Relaxed structures: Fm-3m LaN(100) on R3m MoS2(0001)

3 cells of LaN(100) on 5 of MoS2(0001), with [001] along [10-10]; the film is strained by +4.0% and +0.1% in the plane and −0.9% along its normal. The learned potential PET-MAD placed the film on the substrate, for up to three pairs of terminations. DFT then relaxed up to 6 Å on each side of the interface, with the rest of the substrate held and the rest of the film rigid, and the same atoms of each slab alone.

The interface (27 La, 20 Mo, 27 N and 40 S atoms), relaxed in r2SCAN+rVV10:
114
Lattice="0 5.5037 0 -7.9439 -2.7519 0 0 0 60.48" pbc="T T F"
S -6.357 -1.825 7.659
S -4.768 0.927 7.659
S -1.591 0.926 7.659
S -3.18 3.678 7.659
S -0.002 3.678 7.659
Mo -6.358 0.008 9.213
Mo -3.18 0.008 9.213
Mo -0.003 0.009 9.213
Mo -4.769 2.76 9.213
Mo -1.591 2.76 9.213
S -6.357 -1.824 10.767
S -4.768 0.927 10.767
S -1.591 0.928 10.767
S -3.179 3.679 10.767
S -0.002 3.679 10.767
S -6.355 0 13.802
S -3.178 0 13.802
S 0 0 13.802
S -4.766 2.752 13.802
S -1.589 2.752 13.802
Mo -4.766 -0.917 15.356
Mo -6.355 1.835 15.356
Mo -3.178 1.835 15.356
Mo 0 1.835 15.356
Mo -1.589 4.586 15.356
S -6.355 0 16.912
S -3.178 0 16.912
S 0 0 16.912
S -4.766 2.752 16.912
S -1.589 2.752 16.912
S -4.766 -0.917 20.005
S -6.355 1.835 20.005
S -3.178 1.835 20.005
S 0 1.835 20.005
S -1.589 4.586 20.005
Mo -6.355 -1.835 21.559
Mo -4.766 0.917 21.559
Mo -1.589 0.917 21.559
Mo -3.178 3.669 21.559
Mo 0 3.669 21.559
S -4.766 -0.917 23.114
S -6.355 1.835 23.114
S -3.178 1.835 23.114
S 0 1.835 23.114
S -1.589 4.586 23.114
S -6.36 -1.844 26.167
S -4.774 0.908 26.167
S -1.595 0.911 26.17
S -3.183 3.663 26.166
S -0.007 3.663 26.166
Mo -6.364 -0.01 27.718
Mo -3.186 -0.007 27.721
Mo -4.77 2.742 27.718
Mo -1.596 2.748 27.721
Mo -0.004 5.496 27.722
S -6.348 -1.837 29.289
S -4.785 0.915 29.288
S -1.595 0.902 29.279
S -3.188 3.66 29.288
S -0.003 3.657 29.286
La -6.962 2.148 32.15
La -4.321 -0.602 32.15
La -1.675 2.356 32.157
N -6.895 -0.259 32.364
N -4.266 2.49 32.363
N -1.614 4.819 32.354
La -6.955 -0.555 34.71
La -1.661 -0.512 34.709
N -4.297 -0.445 34.674
La -4.312 2.196 34.711
N -6.956 2.311 34.671
N -1.656 2.258 34.654
N -6.951 -0.506 37.333
La -4.303 -0.506 37.333
N -1.655 -0.506 37.333
La -6.951 2.246 37.333
N -4.303 2.246 37.333
La -1.655 2.246 37.333
La -6.951 -0.506 39.954
N -4.303 -0.506 39.954
La -1.655 -0.506 39.954
N -6.951 2.246 39.954
La -4.303 2.246 39.954
N -1.655 2.246 39.954
N -6.951 -0.506 42.575
La -4.303 -0.506 42.575
N -1.655 -0.506 42.575
La -6.951 2.246 42.575
N -4.303 2.246 42.575
La -1.655 2.246 42.575
La -6.951 -0.506 45.196
N -4.303 -0.506 45.196
La -1.655 -0.506 45.196
N -6.951 2.246 45.196
La -4.303 2.246 45.196
N -1.655 2.246 45.196
N -6.951 -0.506 47.817
La -4.303 -0.506 47.817
N -1.655 -0.506 47.817
La -6.951 2.246 47.817
N -4.303 2.246 47.817
La -1.655 2.246 47.817
La -6.95 -0.506 50.386
La -1.654 -0.506 50.386
La -4.302 2.246 50.386
N -4.304 -0.503 50.468
N -6.952 2.249 50.468
N -1.656 2.249 50.468
N -6.949 -0.516 52.789
N -1.653 -0.516 52.789
N -4.301 2.235 52.789
La -4.302 -0.507 52.873
La -6.95 2.245 52.873
La -1.654 2.245 52.873

The strained slab of Fm-3m LaN(100) alone (27 La and 27 N atoms), relaxed in r2SCAN+rVV10:
54
Lattice="0 5.5037 0 -7.9439 -2.7519 0 0 0 33.6" pbc="T T F"
La -4.296 -0.585 6.411
La -6.943 2.166 6.411
La -1.647 2.166 6.411
N -6.974 -0.227 6.548
N -1.679 -0.226 6.548
N -4.328 2.525 6.548
La -6.95 -0.566 8.928
La -1.654 -0.566 8.928
N -4.301 -0.453 8.86
La -4.302 2.185 8.928
N -6.949 2.299 8.86
N -1.653 2.299 8.86
N -6.953 -0.502 11.557
La -4.305 -0.502 11.557
N -1.657 -0.502 11.557
La -6.953 2.25 11.557
N -4.305 2.25 11.557
La -1.657 2.25 11.557
La -6.953 -0.502 14.178
N -4.305 -0.502 14.178
La -1.657 -0.502 14.178
N -6.953 2.25 14.178
La -4.305 2.25 14.178
N -1.657 2.25 14.178
N -6.953 -0.502 16.799
La -4.305 -0.502 16.799
N -1.657 -0.502 16.799
La -6.953 2.25 16.799
N -4.305 2.25 16.799
La -1.657 2.25 16.799
La -6.953 -0.502 19.42
N -4.305 -0.502 19.42
La -1.657 -0.502 19.42
N -6.953 2.25 19.42
La -4.305 2.25 19.42
N -1.657 2.25 19.42
N -6.953 -0.502 22.041
La -4.305 -0.502 22.041
N -1.657 -0.502 22.041
La -6.953 2.25 22.041
N -4.305 2.25 22.041
La -1.657 2.25 22.041
La -6.951 -0.502 24.609
La -1.655 -0.502 24.609
La -4.304 2.25 24.609
N -4.306 -0.499 24.692
N -6.954 2.253 24.692
N -1.658 2.253 24.692
N -6.95 -0.513 27.013
N -1.654 -0.513 27.013
N -4.302 2.239 27.013
La -4.303 -0.503 27.097
La -6.951 2.249 27.097
La -1.655 2.249 27.097
